Relaxed crystal structures

KSbTe2 (R-3m), relaxed in r2SCANh:
{"group": "R-3m", "cell": {"a": 4.467, "c": 24.758}, "sites": [["K", "3a", 0, 0, 0], ["Sb", "3b", 0, 0, 0.5], ["Te", "6c", 0, 0, 0.2356]]}
